Relaxed point defects in BaSr4 (I4/m)

Each is one defect in a periodic cell, named by the atoms that it adds and removes. Nearby atoms may have rearranged, and its site needn't be the most stable one. Unless it was free, the lattice is the bulk crystal's, which may come from another functional.

One interstitial H atom (Ba2HSr8, net moment 1.1 μB), relaxed in r2SCAN with the lattice free:
11
Lattice="0 0 6.202 0 -9.7177 0 9.7177 0 0" pbc="T T T"
Sr 5.706 -7.828 0.046
Sr 3.88 -1.759 0.046
H 4.793 -9.652 1.507
Sr 2.969 -8.739 2.969
Sr 6.617 -0.848 2.969
Sr 8.729 -6.737 3.054
Ba 4.793 -4.793 3.113
Sr 0.857 -2.85 3.054
Ba 9.652 -9.652 6.103
Sr 1.878 -5.717 6.162
Sr 7.708 -3.87 6.162
